Relaxed structures: R-3c GaF3(11-20) on P42/mnm GeO2(100)

1 cell of GaF3(11-20) on 3 of GeO2(100), with [1-10-1] along [01-1]; the film is strained by +3.1% and +0.1% in the plane and +0.2% along its normal. The learned potential PET-MAD placed the film on the substrate, for up to three pairs of terminations. DFT then relaxed up to 6 Å on each side of the interface, with the rest of the substrate held and the rest of the film rigid, and the same atoms of each slab alone.

The interface (48 F, 16 Ga, 24 Ge and 48 O atoms), relaxed in r2SCAN+rVV10:
136
Lattice="2.8753 4.3996 0 -5.7505 4.3996 0 0 0 50.4" pbc="T T F"
O -0.001 1.603 6.596
O -2.876 6.002 6.596
O -0.001 6.002 6.596
Ge -1.438 2.125 7.568
Ge -4.314 6.524 7.568
Ge -1.438 6.524 7.568
O -2.875 3.203 8.338
O 0 3.203 8.338
O -2.875 7.603 8.338
O -4.313 5.323 8.952
O -1.438 5.323 8.952
O 1.438 5.323 8.952
Ge 0 0.002 9.766
Ge -2.875 4.402 9.766
Ge 0 4.402 9.766
O -4.312 3.545 10.611
O -1.437 3.545 10.611
O 1.438 3.545 10.611
O 0 1.345 11.118
O -2.875 5.744 11.118
O 0 5.744 11.118
Ge -1.438 2.2 11.969
Ge 1.438 2.2 11.969
Ge -1.438 6.599 11.969
O -2.875 3.056 12.825
O 0 3.056 12.825
O -2.875 7.455 12.825
O -4.313 5.255 13.313
O -1.438 5.255 13.313
O 1.438 5.255 13.313
Ge 0 0 14.169
Ge -2.875 4.4 14.169
Ge 0 4.4 14.169
O -4.313 3.544 15.025
O -1.438 3.544 15.025
O 1.438 3.544 15.025
O 0 1.344 15.513
O -2.875 5.744 15.513
O 0 5.744 15.513
Ge -1.438 2.2 16.369
Ge 1.438 2.2 16.369
Ge -1.438 6.599 16.369
O -2.875 3.056 17.224
O 0 3.056 17.224
O -2.875 7.455 17.224
O -4.313 5.255 17.713
O -1.438 5.255 17.713
O 1.438 5.255 17.713
Ge 0 0 18.568
Ge -2.875 4.4 18.568
Ge 0 4.4 18.568
O -4.312 3.533 19.41
O 1.44 3.54 19.412
O -1.441 3.553 19.42
O -0.006 1.34 19.916
O -2.873 5.715 19.938
O 0.008 5.749 19.928
Ge -1.427 2.234 20.778
Ge 1.419 2.196 20.758
Ge -1.427 6.584 20.76
O -2.889 3.102 21.608
O 0.01 3.129 21.574
O -2.87 7.458 21.566
O -4.343 5.312 22.139
O 1.46 5.364 22.142
O -1.424 5.322 22.199
Ge -2.875 4.411 22.945
Ge -2.923 8.704 22.888
Ge 0.045 4.382 23.022
O -1.43 3.569 23.832
O 1.462 3.61 23.803
O -4.358 3.646 23.862
F 0.056 5.738 24.405
F -2.943 5.574 24.458
F 0.008 1.324 24.727
Ga -1.513 2.418 25.331
Ga -4.27 4.58 25.514
F -2.897 3.453 26.156
F -0.237 3.452 26.299
F -2.698 7.914 26.338
F 1.211 5.647 26.808
F -4.144 5.753 26.931
F -1.479 5.689 27.239
Ga -0.014 4.589 27.783
Ga -2.88 6.819 27.852
F 1.423 3.509 28.419
F -4.496 3.5 28.743
F -1.241 3.509 28.733
F 0.215 5.714 29.292
F -3.075 5.72 29.36
F 0.001 1.3 29.641
Ga -1.439 2.406 30.247
Ga -4.317 4.603 30.248
F -2.877 3.506 30.86
F -0.181 3.485 31.151
F -2.702 7.923 31.153
F -1.619 1.297 31.77
F -4.135 5.713 31.771
F -1.437 5.709 32.049
Ga -0.004 4.603 32.668
Ga -2.876 6.806 32.667
F 1.436 3.506 33.28
F -4.494 3.485 33.571
F -1.264 3.524 33.572
F -3.057 5.697 34.19
F 0.178 5.713 34.191
F 0 1.31 34.469
Ga -1.439 2.406 35.087
Ga -4.317 4.603 35.088
F -2.877 3.506 35.7
F -0.181 3.485 35.991
F -2.702 7.923 35.992
F -1.619 1.297 36.609
F -4.135 5.713 36.61
F -1.437 5.709 36.889
Ga -0.004 4.603 37.508
Ga -2.876 6.806 37.507
F 1.435 3.504 38.104
F -4.513 3.517 38.416
F -1.247 3.492 38.408
F -3.069 5.734 39.046
F 0.19 5.68 39.044
F -0.003 1.303 39.389
Ga -1.463 2.389 39.938
Ga -4.291 4.625 39.941
F -2.871 3.514 40.506
F -0.211 3.457 40.823
F -2.657 7.961 40.85
F -1.693 1.382 41.547
F -4.065 5.634 41.549
F -1.429 5.727 41.552
Ga -0.053 4.594 42.297
Ga -2.837 6.817 42.312
F 1.439 3.522 42.828
F -0.985 4.237 43.703
F -1.98 7.026 43.789

The strained slab of R-3c GaF3(11-20) alone (48 F and 16 Ga atoms), relaxed in r2SCAN+rVV10:
64
Lattice="2.8753 4.3996 0 -5.7505 4.3996 0 0 0 33.6" pbc="T T F"
F -2.418 2.043 6.945
F -3.342 4.942 6.936
F -0.001 1.298 7.833
Ga -4.271 4.609 8.35
Ga -1.482 2.386 8.352
F -2.874 3.5 9.098
F -0.251 3.585 9.096
F -2.623 7.809 9.096
F -4.106 5.738 9.826
F 1.231 5.656 9.829
F -1.437 5.697 10.152
Ga -0.02 4.583 10.708
Ga -2.855 6.81 10.709
F 1.438 3.497 11.256
F -4.51 3.519 11.606
F -1.24 3.473 11.605
F -3.075 5.711 12.241
F 0.199 5.68 12.243
F 0 1.296 12.546
Ga -1.436 2.397 13.137
Ga -4.314 4.594 13.138
F -2.875 3.497 13.749
F -0.178 3.476 14.04
F -2.7 7.914 14.042
F -1.617 1.288 14.659
F -4.133 5.704 14.66
F -1.435 5.7 14.938
Ga -0.002 4.594 15.557
Ga -2.874 6.797 15.556
F 1.438 3.497 16.169
F -4.491 3.476 16.46
F -1.262 3.515 16.462
F -3.054 5.688 17.079
F 0.18 5.704 17.08
F 0.002 1.301 17.358
Ga -1.436 2.397 17.976
Ga -4.314 4.594 17.977
F -2.875 3.497 18.589
F -0.178 3.476 18.88
F -2.7 7.914 18.881
F -1.617 1.288 19.498
F -4.133 5.704 19.5
F -1.435 5.7 19.778
Ga -0.002 4.594 20.397
Ga -2.874 6.797 20.396
F 1.437 3.495 20.994
F -4.511 3.508 21.305
F -1.245 3.483 21.297
F -3.067 5.725 21.936
F 0.192 5.671 21.933
F -0.001 1.294 22.279
Ga -1.461 2.38 22.827
Ga -4.288 4.615 22.83
F -2.869 3.505 23.395
F -0.209 3.448 23.712
F -2.655 7.952 23.739
F -1.69 1.373 24.436
F -4.063 5.625 24.438
F -1.427 5.718 24.441
Ga -0.051 4.585 25.186
Ga -2.834 6.808 25.201
F 1.441 3.513 25.717
F -0.982 4.228 26.592
F -1.977 7.017 26.678
